Relaxed structures from a DFT study of these cases:
- a 2-atom Sn cluster on bare α-Al2O3(0001)
- a single Sn adatom on bare α-Al2O3(0001)
- a 3-atom Sn cluster on bare α-Al2O3(0001)
- a 4-atom Sn cluster on bare α-Al2O3(0001)
- a 5-atom Sn cluster on bare α-Al2O3(0001)
- a 6-atom Sn cluster on bare α-Al2O3(0001)

They can include metastable forms and reference structures, such as a clean host or a free molecule. Learned potentials proposed many of the starting structures, and made any amorphous part.

A slab (Al56O84Sn3), relaxed in r2SCAN+rVV10 with the first 35 atoms held:
143
Lattice="12.5758 0 0 -6.2879 10.891 0 0 0 25.3" pbc="T T F"
Al 0.001 0 2
Al 8.085 1.556 2
Al 3.594 3.112 2
Al -0.897 4.668 2
Al 7.187 6.224 2
Al 2.696 7.78 2
Al -1.796 9.336 2
O 11.002 0.59 2.137
O 1.299 1.069 2.137
O 3.871 1.453 2.137
O 6.511 2.146 2.137
O 9.383 2.625 2.137
O -0.621 3.009 2.137
O 2.019 3.702 2.137
O 4.892 4.181 2.137
O 7.464 4.565 2.137
O -2.472 5.258 2.137
O 0.401 5.737 2.137
O 2.972 6.121 2.137
O 5.612 6.814 2.137
O -4.091 7.293 2.137
O -1.519 7.677 2.137
O 1.121 8.369 2.137
O 3.994 8.848 2.137
O 6.565 9.233 2.137
O -3.37 9.925 2.137
O -0.498 10.404 2.137
O 2.074 10.789 2.137
Al 5.39 1.038 3.002
Al 0.899 2.593 3.002
Al 8.984 4.149 3.002
Al 4.492 5.705 3.002
Al 0.001 7.261 3.002
Al -4.49 8.817 3.002
Al 3.594 10.373 3.002
Al 2.696 0.519 3.282
Al 10.779 2.075 3.284
Al 6.29 3.632 3.285
Al 1.797 5.186 3.282
Al -2.693 6.742 3.284
Al 5.392 8.299 3.282
Al 0.898 9.855 3.281
O 4.275 0.061 4.279
O 6.79 0.562 4.279
O 9.594 0.935 4.284
O -0.212 1.621 4.276
O 2.303 2.116 4.279
O 5.104 2.486 4.276
O 7.87 3.174 4.286
O 10.385 3.672 4.286
O 0.611 4.043 4.279
O 3.378 4.732 4.283
O 5.895 5.229 4.283
O 8.696 5.602 4.286
O -1.113 6.285 4.284
O 1.4 6.783 4.277
O 4.206 7.155 4.277
O 6.973 7.843 4.279
O -3.093 8.341 4.276
O -0.285 8.713 4.283
O 2.481 9.4 4.277
O 4.994 9.894 4.283
O -4.779 10.271 4.279
Al 2.696 7.78 5.137
Al 0 0.005 5.17
Al 8.082 1.555 5.177
Al 3.599 3.11 5.17
Al -0.895 4.666 5.177
Al 7.187 6.227 5.177
Al -1.8 9.332 5.17
Al 5.388 1.041 5.58
Al 0.897 2.59 5.579
Al 8.984 4.149 5.59
Al 4.497 5.697 5.605
Al -0.009 7.261 5.605
Al -4.486 8.817 5.58
Al 3.598 10.381 5.605
O 8.361 0.1 6.467
O 11.193 0.487 6.461
O 1.117 0.98 6.48
O 3.884 1.656 6.479
O 6.68 2.027 6.487
O 9.199 2.526 6.484
O -0.602 3.215 6.488
O 2.195 3.586 6.465
O 4.707 4.067 6.46
O 7.47 4.774 6.484
O -2.294 5.147 6.484
O 0.226 5.636 6.467
O 2.971 6.34 6.468
O 5.788 6.713 6.466
O 8.297 7.206 6.487
O -1.526 7.894 6.46
O 1.311 8.261 6.468
O 3.805 8.738 6.468
O 6.577 9.443 6.465
O -3.202 9.813 6.48
O -0.685 10.31 6.465
Al 1.805 5.176 7.413
Al 5.396 8.311 7.414
Al 0.886 9.853 7.414
Al 2.696 0.519 7.475
Al 10.778 2.064 7.482
Al 6.281 3.638 7.482
Al -2.684 6.746 7.482
Al 12.56 0.001 7.749
Al 3.603 3.126 7.749
Al 2.696 7.78 7.685
Al -1.788 9.321 7.749
Al 8.099 1.538 7.764
Al -0.889 4.689 7.764
Al 7.165 6.221 7.764
O 6.963 0.423 8.614
O 9.614 1.108 8.618
O -0.401 1.519 8.635
O 2.479 2.014 8.616
O 5.11 2.701 8.634
O 7.687 3.073 8.623
O -2.012 3.565 8.623
O 0.645 4.263 8.614
O 3.206 4.674 8.58
O 6.034 5.124 8.618
O 8.699 5.81 8.623
O -1.274 6.216 8.618
O 1.566 6.686 8.635
O 4.208 7.348 8.635
O 6.767 7.763 8.614
O -2.91 8.228 8.635
O -0.249 8.891 8.58
O 2.314 9.305 8.635
O 5.13 9.774 8.58
O -4.779 10.474 8.616
O -2.189 10.851 8.616
Al 5.391 1.039 8.749
Al 0.898 2.593 8.748
Al -4.489 8.816 8.749
Al 8.984 4.149 8.764
Al 4.498 5.663 9.132
Al -0.038 7.277 9.132
Al 3.628 10.398 9.132
Sn 1.936 6.163 10.841
Sn 4.473 7.929 10.841
Sn 1.677 9.244 10.841

A slab (Al56O84Sn3), relaxed in r2SCAN+rVV10 with the first 35 atoms held:
143
Lattice="12.5758 0 0 -6.2879 10.891 0 0 0 25.3" pbc="T T F"
Al 0.001 0 2
Al 8.085 1.556 2
Al 3.594 3.112 2
Al -0.897 4.668 2
Al 7.187 6.224 2
Al 2.696 7.78 2
Al -1.796 9.336 2
O 11.002 0.59 2.137
O 1.299 1.069 2.137
O 3.871 1.453 2.137
O 6.511 2.146 2.137
O 9.383 2.625 2.137
O -0.621 3.009 2.137
O 2.019 3.702 2.137
O 4.892 4.181 2.137
O 7.464 4.565 2.137
O -2.472 5.258 2.137
O 0.401 5.737 2.137
O 2.972 6.121 2.137
O 5.612 6.814 2.137
O -4.091 7.293 2.137
O -1.519 7.677 2.137
O 1.121 8.369 2.137
O 3.994 8.848 2.137
O 6.565 9.233 2.137
O -3.37 9.925 2.137
O -0.498 10.404 2.137
O 2.074 10.789 2.137
Al 5.39 1.038 3.002
Al 0.899 2.593 3.002
Al 8.984 4.149 3.002
Al 4.492 5.705 3.002
Al 0.001 7.261 3.002
Al -4.49 8.817 3.002
Al 3.594 10.373 3.002
Al 2.695 0.519 3.283
Al 10.781 2.076 3.284
Al 6.288 3.633 3.282
Al 1.798 5.187 3.285
Al -2.693 6.742 3.284
Al 5.389 8.298 3.284
Al 0.9 9.852 3.282
O 4.277 0.06 4.283
O 6.793 0.558 4.278
O 9.598 0.93 4.277
O -0.212 1.619 4.283
O 2.303 2.115 4.282
O 5.102 2.486 4.278
O 7.868 3.175 4.284
O 10.385 3.672 4.28
O 0.611 4.045 4.282
O 3.38 4.73 4.282
O 5.891 5.231 4.278
O 8.693 5.6 4.285
O -1.112 6.288 4.279
O 1.398 6.788 4.274
O 4.21 7.159 4.283
O 6.97 7.845 4.282
O -3.091 8.341 4.282
O -0.289 8.715 4.281
O 2.482 9.397 4.28
O 4.999 9.898 4.283
O -4.779 10.269 4.284
Al 0.002 0.002 5.181
Al 8.094 1.552 5.163
Al 3.596 3.113 5.172
Al -0.9 4.672 5.176
Al 7.179 6.226 5.163
Al 2.694 7.777 5.173
Al -1.797 9.331 5.178
Al 5.389 1.027 5.57
Al 0.901 2.598 5.583
Al 8.985 4.151 5.602
Al 4.485 5.713 5.612
Al 0.004 7.262 5.581
Al -4.492 8.819 5.583
Al 3.599 10.369 5.583
O 2.962 6.344 6.448
O 8.377 0.103 6.476
O 11.177 0.478 6.485
O 1.118 0.98 6.482
O 3.9 1.663 6.492
O 6.683 2.022 6.46
O 9.2 2.519 6.463
O -0.609 3.218 6.482
O 2.203 3.589 6.47
O 4.728 4.081 6.468
O 7.439 4.782 6.474
O -2.289 5.149 6.466
O 0.218 5.648 6.48
O 5.797 6.687 6.497
O 8.299 7.2 6.473
O -1.507 7.885 6.478
O 1.29 8.261 6.478
O 3.814 8.757 6.478
O 6.58 9.436 6.49
O -3.197 9.814 6.482
O -0.682 10.314 6.482
Al 6.293 3.608 7.389
Al 2.699 0.529 7.479
Al 10.779 2.086 7.479
Al 1.816 5.197 7.467
Al -2.694 6.734 7.464
Al 5.383 8.283 7.492
Al 0.904 9.852 7.476
Al 8.1 1.558 7.737
Al 7.182 6.233 7.734
Al 2.707 7.772 7.75
Al 0 0.002 7.762
Al 3.611 3.145 7.758
Al -0.899 4.67 7.758
Al -1.797 9.333 7.76
O 6.971 0.465 8.614
O 9.603 1.148 8.629
O -0.393 1.532 8.623
O 2.493 2.023 8.623
O 5.148 2.722 8.625
O 7.694 3.119 8.55
O -2.022 3.567 8.629
O 0.631 4.258 8.617
O 3.224 4.671 8.573
O 8.699 5.785 8.58
O -1.3 6.194 8.625
O 1.582 6.676 8.627
O 4.22 7.348 8.599
O 6.797 7.74 8.638
O -2.919 8.221 8.619
O -0.275 8.922 8.623
O 2.299 9.304 8.617
O 5.172 9.783 8.631
O -4.764 10.486 8.627
O -2.196 10.861 8.624
Al 5.389 1.043 8.716
Al 0.004 7.261 8.75
Al -4.489 8.825 8.747
Al 0.91 2.6 8.753
O 6.053 5.154 8.788
Al 3.596 10.375 8.754
Al 9.006 4.153 8.99
Al 4.395 5.756 9.196
Sn 6.887 4.574 10.721
Sn 4.343 5.426 11.901
Sn 6.192 4.453 13.568

A slab (Al56O84Sn3), relaxed in PBEsol with the first 35 atoms held:
143
Lattice="12.5758 0 0 -6.2879 10.891 0 0 0 25.3" pbc="T T F"
Al 0.001 0 2
Al 8.085 1.556 2
Al 3.594 3.112 2
Al -0.897 4.668 2
Al 7.187 6.224 2
Al 2.696 7.78 2
Al -1.796 9.336 2
O 11.002 0.59 2.137
O 1.299 1.069 2.137
O 3.871 1.453 2.137
O 6.511 2.146 2.137
O 9.383 2.625 2.137
O -0.621 3.009 2.137
O 2.019 3.702 2.137
O 4.892 4.181 2.137
O 7.464 4.565 2.137
O -2.472 5.258 2.137
O 0.401 5.737 2.137
O 2.972 6.121 2.137
O 5.612 6.814 2.137
O -4.091 7.293 2.137
O -1.519 7.677 2.137
O 1.121 8.369 2.137
O 3.994 8.848 2.137
O 6.565 9.233 2.137
O -3.37 9.925 2.137
O -0.498 10.404 2.137
O 2.074 10.789 2.137
Al 5.39 1.038 3.002
Al 0.899 2.593 3.002
Al 8.984 4.149 3.002
Al 4.492 5.705 3.002
Al 0.001 7.261 3.002
Al -4.49 8.817 3.002
Al 3.594 10.373 3.002
Al 2.696 0.519 3.293
Al 10.779 2.075 3.296
Al 6.29 3.632 3.296
Al 1.798 5.186 3.294
Al -2.693 6.741 3.296
Al 5.391 8.299 3.294
Al 0.898 9.854 3.293
O 4.273 0.061 4.29
O 6.788 0.56 4.288
O 9.596 0.936 4.292
O -0.212 1.623 4.286
O 2.303 2.114 4.29
O 5.106 2.485 4.285
O 7.868 3.175 4.297
O 10.385 3.671 4.297
O 0.613 4.043 4.288
O 3.377 4.731 4.291
O 5.895 5.226 4.292
O 8.697 5.602 4.297
O -1.116 6.286 4.292
O 1.397 6.781 4.284
O 4.209 7.154 4.284
O 6.973 7.845 4.289
O -3.095 8.339 4.286
O -0.284 8.714 4.291
O 2.48 9.403 4.283
O 4.995 9.893 4.291
O -4.777 10.272 4.29
Al 2.696 7.78 5.148
Al -0.001 0.007 5.183
Al 8.083 1.553 5.191
Al 3.601 3.11 5.183
Al -0.893 4.668 5.191
Al 7.185 6.228 5.191
Al -1.801 9.33 5.183
Al 5.388 1.04 5.589
Al 0.898 2.59 5.589
Al 8.984 4.149 5.602
Al 4.496 5.697 5.621
Al -0.008 7.261 5.621
Al -4.488 8.818 5.589
Al 3.599 10.38 5.621
O 8.36 0.101 6.483
O 11.194 0.489 6.477
O 1.118 0.984 6.502
O 3.888 1.653 6.503
O 6.674 2.023 6.514
O 9.2 2.528 6.506
O -0.596 3.213 6.514
O 2.193 3.586 6.489
O 4.708 4.065 6.477
O 7.471 4.772 6.506
O -2.296 5.147 6.506
O 0.225 5.633 6.483
O 2.968 6.339 6.48
O 5.79 6.713 6.483
O 8.297 7.213 6.514
O -1.528 7.894 6.477
O 1.312 8.264 6.48
O 3.807 8.736 6.48
O 6.579 9.441 6.489
O -3.206 9.811 6.503
O -0.685 10.312 6.489
Al 1.806 5.181 7.44
Al 5.391 8.308 7.44
Al 0.89 9.85 7.44
Al 2.696 0.519 7.504
Al 10.778 2.062 7.509
Al 6.279 3.638 7.509
Al -2.682 6.747 7.509
Al 2.696 7.78 7.707
Al 12.556 0 7.775
Al 8.1 1.535 7.79
Al 3.605 3.13 7.775
Al -0.886 4.692 7.79
Al 7.161 6.221 7.79
Al -1.785 9.317 7.775
O 2.488 2.011 8.648
O 3.201 4.677 8.613
O -0.244 8.893 8.613
O 5.13 9.769 8.613
O -4.78 10.484 8.649
O -2.196 10.844 8.649
O 6.972 0.413 8.653
Al 5.391 1.04 8.708
O 9.616 1.113 8.653
O -0.411 1.513 8.671
Al 0.897 2.592 8.708
O 5.11 2.712 8.671
O 7.679 3.067 8.655
O -2.003 3.56 8.655
Al 8.984 4.149 8.742
O 0.649 4.276 8.654
O 6.037 5.12 8.653
O 8.699 5.82 8.655
O -1.279 6.215 8.653
O 1.566 6.687 8.657
O 4.207 7.348 8.657
O 6.753 7.759 8.653
O -2.9 8.222 8.671
Al -4.488 8.816 8.708
O 2.314 9.304 8.657
Al 4.5 5.663 9.18
Al -0.039 7.276 9.181
Al 3.627 10.4 9.18
Sn 1.95 6.156 10.863
Sn 4.475 7.945 10.863
Sn 1.663 9.238 10.863

A slab (Al56O84Sn3), relaxed in rev-vdW-DF2 with the first 35 atoms held:
143
Lattice="12.5758 0 0 -6.2879 10.891 0 0 0 25.3" pbc="T T F"
Al 0.001 0 2
Al 8.085 1.556 2
Al 3.594 3.112 2
Al -0.897 4.668 2
Al 7.187 6.224 2
Al 2.696 7.78 2
Al -1.796 9.336 2
O 11.002 0.59 2.137
O 1.299 1.069 2.137
O 3.871 1.453 2.137
O 6.511 2.146 2.137
O 9.383 2.625 2.137
O -0.621 3.009 2.137
O 2.019 3.702 2.137
O 4.892 4.181 2.137
O 7.464 4.565 2.137
O -2.472 5.258 2.137
O 0.401 5.737 2.137
O 2.972 6.121 2.137
O 5.612 6.814 2.137
O -4.091 7.293 2.137
O -1.519 7.677 2.137
O 1.121 8.369 2.137
O 3.994 8.848 2.137
O 6.565 9.233 2.137
O -3.37 9.925 2.137
O -0.498 10.404 2.137
O 2.074 10.789 2.137
Al 5.39 1.038 3.002
Al 0.899 2.593 3.002
Al 8.984 4.149 3.002
Al 4.492 5.705 3.002
Al 0.001 7.261 3.002
Al -4.49 8.817 3.002
Al 3.594 10.373 3.002
Al 2.696 0.519 3.302
Al 10.779 2.075 3.304
Al 6.29 3.632 3.304
Al 1.797 5.186 3.302
Al -2.693 6.741 3.304
Al 5.391 8.299 3.302
Al 0.898 9.855 3.301
O 4.273 0.062 4.3
O 6.79 0.56 4.299
O 9.595 0.936 4.303
O -0.214 1.622 4.297
O 2.303 2.113 4.299
O 5.106 2.487 4.296
O 7.867 3.175 4.305
O 10.385 3.669 4.305
O 0.613 4.044 4.299
O 3.376 4.732 4.302
O 5.895 5.226 4.302
O 8.698 5.603 4.305
O -1.115 6.286 4.303
O 1.4 6.781 4.296
O 4.208 7.157 4.296
O 6.972 7.844 4.299
O -3.093 8.339 4.296
O -0.283 8.714 4.302
O 2.479 9.401 4.296
O 4.995 9.892 4.302
O -4.776 10.272 4.3
Al 0 0.005 5.194
Al 8.083 1.555 5.202
Al 3.599 3.11 5.194
Al -0.895 4.666 5.202
Al 7.187 6.226 5.202
Al 2.696 7.78 5.165
Al -1.799 9.332 5.194
Al 5.388 1.041 5.612
Al 0.897 2.59 5.611
Al 8.984 4.149 5.621
Al 4.497 5.698 5.636
Al -0.008 7.261 5.636
Al -4.486 8.817 5.612
Al 3.598 10.381 5.636
O 8.36 0.099 6.505
O 11.192 0.489 6.499
O 1.119 0.978 6.519
O 3.881 1.655 6.519
O 6.68 2.029 6.528
O 9.202 2.525 6.521
O -0.604 3.214 6.528
O 2.194 3.59 6.505
O 4.71 4.067 6.499
O 7.468 4.772 6.521
O -2.295 5.15 6.521
O 0.228 5.634 6.505
O 2.971 6.339 6.507
O 5.788 6.715 6.505
O 8.3 7.205 6.528
O -1.527 7.892 6.499
O 1.31 8.262 6.507
O 3.806 8.738 6.507
O 6.575 9.441 6.505
O -3.201 9.815 6.519
O -0.683 10.309 6.505
Al 2.696 0.519 7.519
Al 10.778 2.065 7.525
Al 6.282 3.638 7.525
Al 1.806 5.178 7.461
Al -2.684 6.745 7.525
Al 5.394 8.31 7.461
Al 0.887 9.851 7.461
Al 2.696 7.779 7.74
Al 12.56 0 7.795
Al 8.099 1.538 7.81
Al 3.602 3.127 7.795
Al -0.889 4.689 7.81
Al 7.165 6.221 7.81
Al -1.787 9.321 7.795
O 3.202 4.673 8.641
O -0.248 8.894 8.641
O 5.133 9.772 8.641
O 6.969 0.42 8.683
O 9.615 1.114 8.678
O -0.407 1.515 8.7
O 2.484 2.012 8.682
O 5.109 2.708 8.7
O 7.683 3.069 8.688
O -2.007 3.563 8.688
O 0.645 4.269 8.683
O 6.04 5.12 8.678
O 8.698 5.816 8.688
O -1.279 6.213 8.678
O 1.565 6.686 8.697
O 4.208 7.347 8.697
O 6.762 7.759 8.683
O -2.904 8.226 8.7
O 2.314 9.306 8.697
O -4.779 10.48 8.682
O -2.193 10.847 8.682
Al 5.39 1.04 8.827
Al 0.898 2.592 8.827
Al 8.984 4.149 8.847
Al -4.488 8.816 8.827
Al 4.501 5.659 9.211
Al -0.044 7.277 9.211
Al 3.63 10.403 9.211
Sn 1.941 6.13 10.926
Sn 4.501 7.95 10.927
Sn 1.645 9.258 10.926

A slab (Al56O84Sn3), relaxed in PBEsol with the first 35 atoms held:
143
Lattice="12.5758 0 0 -6.2879 10.891 0 0 0 25.3" pbc="T T F"
Al 0.001 0 2
Al 8.085 1.556 2
Al 3.594 3.112 2
Al -0.897 4.668 2
Al 7.187 6.224 2
Al 2.696 7.78 2
Al -1.796 9.336 2
O 11.002 0.59 2.137
O 1.299 1.069 2.137
O 3.871 1.453 2.137
O 6.511 2.146 2.137
O 9.383 2.625 2.137
O -0.621 3.009 2.137
O 2.019 3.702 2.137
O 4.892 4.181 2.137
O 7.464 4.565 2.137
O -2.472 5.258 2.137
O 0.401 5.737 2.137
O 2.972 6.121 2.137
O 5.612 6.814 2.137
O -4.091 7.293 2.137
O -1.519 7.677 2.137
O 1.121 8.369 2.137
O 3.994 8.848 2.137
O 6.565 9.233 2.137
O -3.37 9.925 2.137
O -0.498 10.404 2.137
O 2.074 10.789 2.137
Al 5.39 1.038 3.002
Al 0.899 2.593 3.002
Al 8.984 4.149 3.002
Al 4.492 5.705 3.002
Al 0.001 7.261 3.002
Al -4.49 8.817 3.002
Al 3.594 10.373 3.002
Al 2.695 0.519 3.294
Al 10.781 2.076 3.295
Al 6.289 3.633 3.294
Al 1.798 5.187 3.297
Al -2.694 6.742 3.296
Al 5.389 8.298 3.296
Al 0.899 9.852 3.293
O 4.275 0.061 4.293
O 6.793 0.556 4.287
O 9.6 0.93 4.286
O -0.214 1.62 4.293
O 2.303 2.112 4.292
O 5.104 2.486 4.287
O 7.867 3.177 4.294
O 10.384 3.671 4.29
O 0.613 4.046 4.292
O 3.378 4.731 4.292
O 5.889 5.229 4.287
O 8.696 5.6 4.295
O -1.114 6.29 4.288
O 1.397 6.787 4.283
O 4.212 7.16 4.293
O 6.968 7.846 4.291
O -3.091 8.339 4.292
O -0.287 8.716 4.291
O 2.48 9.399 4.29
O 4.998 9.896 4.293
O -4.777 10.27 4.293
Al 0.002 0.002 5.194
Al 8.094 1.552 5.176
Al 3.596 3.113 5.185
Al -0.9 4.672 5.189
Al 7.179 6.226 5.175
Al 2.694 7.777 5.185
Al -1.797 9.331 5.191
Al 5.389 1.028 5.583
Al 0.901 2.598 5.596
Al 8.984 4.15 5.616
Al 4.485 5.713 5.626
Al 0.004 7.262 5.594
Al -4.492 8.819 5.596
Al 3.599 10.368 5.596
O 8.379 0.102 6.495
O 11.174 0.477 6.505
O 1.118 0.982 6.502
O 3.902 1.662 6.512
O 6.681 2.023 6.481
O 9.202 2.518 6.479
O -0.607 3.217 6.503
O 2.202 3.588 6.491
O 4.73 4.079 6.483
O 7.44 4.782 6.491
O -2.289 5.149 6.483
O 0.219 5.65 6.501
O 2.959 6.343 6.462
O 5.798 6.689 6.512
O 8.3 7.201 6.492
O -1.506 7.883 6.497
O 1.289 8.26 6.499
O 3.815 8.759 6.498
O 6.581 9.434 6.51
O -3.2 9.813 6.501
O -0.682 10.316 6.502
Al 6.293 3.613 7.419
Al 2.699 0.53 7.506
Al 10.778 2.087 7.506
Al 1.818 5.198 7.495
Al -2.694 6.733 7.491
Al 5.383 8.28 7.52
Al 0.905 9.851 7.503
Al -0.001 0.002 7.788
Al 8.101 1.559 7.761
Al 3.613 3.148 7.784
Al -0.9 4.67 7.784
Al 7.179 6.231 7.76
Al 2.709 7.768 7.775
Al -1.797 9.333 7.786
O 6.979 0.459 8.646
O 7.687 3.116 8.582
O 0.633 4.268 8.649
O 3.218 4.67 8.611
O 8.699 5.795 8.615
O 4.222 7.352 8.635
Al 5.389 1.043 8.699
O 9.604 1.157 8.664
O -0.403 1.529 8.657
O 2.502 2.02 8.655
Al 0.91 2.6 8.739
O 5.151 2.73 8.659
O -2.016 3.562 8.664
O -1.31 6.19 8.66
O 1.591 6.669 8.664
Al 0.004 7.261 8.736
O 6.788 7.736 8.672
O -2.911 8.214 8.652
Al -4.489 8.826 8.732
O -0.273 8.931 8.657
O 2.292 9.297 8.65
O 5.179 9.775 8.665
Al 3.595 10.374 8.74
O -4.763 10.496 8.662
O -2.204 10.857 8.658
O 6.052 5.151 8.817
Al 9.005 4.154 9.015
Al 4.394 5.756 9.243
Sn 6.905 4.581 10.767
Sn 4.369 5.45 11.955
Sn 6.232 4.491 13.612

A slab (Al56O84Sn3), relaxed in rev-vdW-DF2 with the first 35 atoms held:
143
Lattice="12.5758 0 0 -6.2879 10.891 0 0 0 25.3" pbc="T T F"
Al 0.001 0 2
Al 8.085 1.556 2
Al 3.594 3.112 2
Al -0.897 4.668 2
Al 7.187 6.224 2
Al 2.696 7.78 2
Al -1.796 9.336 2
O 11.002 0.59 2.137
O 1.299 1.069 2.137
O 3.871 1.453 2.137
O 6.511 2.146 2.137
O 9.383 2.625 2.137
O -0.621 3.009 2.137
O 2.019 3.702 2.137
O 4.892 4.181 2.137
O 7.464 4.565 2.137
O -2.472 5.258 2.137
O 0.401 5.737 2.137
O 2.972 6.121 2.137
O 5.612 6.814 2.137
O -4.091 7.293 2.137
O -1.519 7.677 2.137
O 1.121 8.369 2.137
O 3.994 8.848 2.137
O 6.565 9.233 2.137
O -3.37 9.925 2.137
O -0.498 10.404 2.137
O 2.074 10.789 2.137
Al 5.39 1.038 3.002
Al 0.899 2.593 3.002
Al 8.984 4.149 3.002
Al 4.492 5.705 3.002
Al 0.001 7.261 3.002
Al -4.49 8.817 3.002
Al 3.594 10.373 3.002
Al 2.695 0.519 3.302
Al 10.781 2.076 3.303
Al 6.289 3.633 3.302
Al 1.798 5.187 3.305
Al -2.694 6.742 3.304
Al 5.389 8.298 3.304
Al 0.899 9.852 3.301
O 4.274 0.062 4.303
O 6.793 0.556 4.297
O 9.6 0.932 4.296
O -0.215 1.62 4.303
O 2.304 2.112 4.301
O 5.104 2.487 4.298
O 7.866 3.177 4.303
O 10.385 3.67 4.299
O 0.613 4.047 4.301
O 3.378 4.73 4.301
O 5.892 5.228 4.298
O 8.695 5.602 4.304
O -1.115 6.289 4.298
O 1.399 6.786 4.293
O 4.211 7.161 4.302
O 6.967 7.845 4.301
O -3.091 8.338 4.301
O -0.287 8.717 4.301
O 2.479 9.398 4.299
O 4.998 9.895 4.302
O -4.777 10.271 4.303
Al 0.002 0.002 5.204
Al 8.094 1.553 5.187
Al 3.596 3.113 5.196
Al -0.9 4.671 5.2
Al 7.18 6.226 5.189
Al 2.695 7.777 5.197
Al -1.797 9.331 5.202
Al 5.389 1.028 5.604
Al 0.902 2.597 5.616
Al 8.985 4.151 5.633
Al 4.485 5.713 5.642
Al 0.004 7.262 5.614
Al -4.493 8.819 5.616
Al 3.599 10.369 5.615
O 8.374 0.102 6.513
O 11.177 0.481 6.522
O 1.121 0.978 6.518
O 3.897 1.662 6.528
O 6.684 2.026 6.498
O 9.203 2.519 6.5
O -0.61 3.217 6.519
O 2.203 3.592 6.507
O 4.73 4.082 6.507
O 7.44 4.78 6.513
O -2.29 5.151 6.503
O 0.221 5.646 6.517
O 2.961 6.342 6.485
O 5.795 6.689 6.536
O 8.301 7.198 6.511
O -1.511 7.882 6.515
O 1.29 8.265 6.516
O 3.817 8.756 6.514
O 6.576 9.434 6.527
O -3.197 9.817 6.519
O -0.68 10.311 6.52
Al 6.293 3.61 7.438
Al 2.699 0.529 7.521
Al 10.78 2.085 7.521
Al 1.816 5.197 7.51
Al -2.695 6.733 7.508
Al 5.382 8.283 7.536
Al 0.904 9.852 7.518
Al 0 0.002 7.807
Al 8.1 1.559 7.783
Al 3.61 3.145 7.804
Al -0.897 4.67 7.803
Al 7.18 6.231 7.786
Al 2.707 7.772 7.795
Al -1.797 9.333 7.805
O 7.692 3.118 8.612
O 3.22 4.67 8.633
O 8.7 5.79 8.644
O 6.977 0.462 8.679
O 9.604 1.154 8.693
O -0.397 1.529 8.686
O 2.498 2.019 8.687
O 5.147 2.725 8.69
O -2.014 3.563 8.69
O 0.632 4.264 8.681
O -1.305 6.19 8.689
O 1.587 6.673 8.691
O 4.22 7.354 8.659
O 6.792 7.739 8.703
O -2.913 8.219 8.683
O -0.275 8.928 8.687
O 2.295 9.302 8.681
O 5.177 9.781 8.696
O -4.764 10.492 8.69
O -2.201 10.858 8.687
Al 5.389 1.042 8.802
Al 0.91 2.6 8.837
Al 0.004 7.261 8.833
Al -4.488 8.826 8.832
Al 3.595 10.375 8.839
O 6.052 5.153 8.857
Al 9.011 4.152 9.061
Al 4.39 5.759 9.27
Sn 6.904 4.562 10.82
Sn 4.31 5.437 11.987
Sn 6.155 4.454 13.696
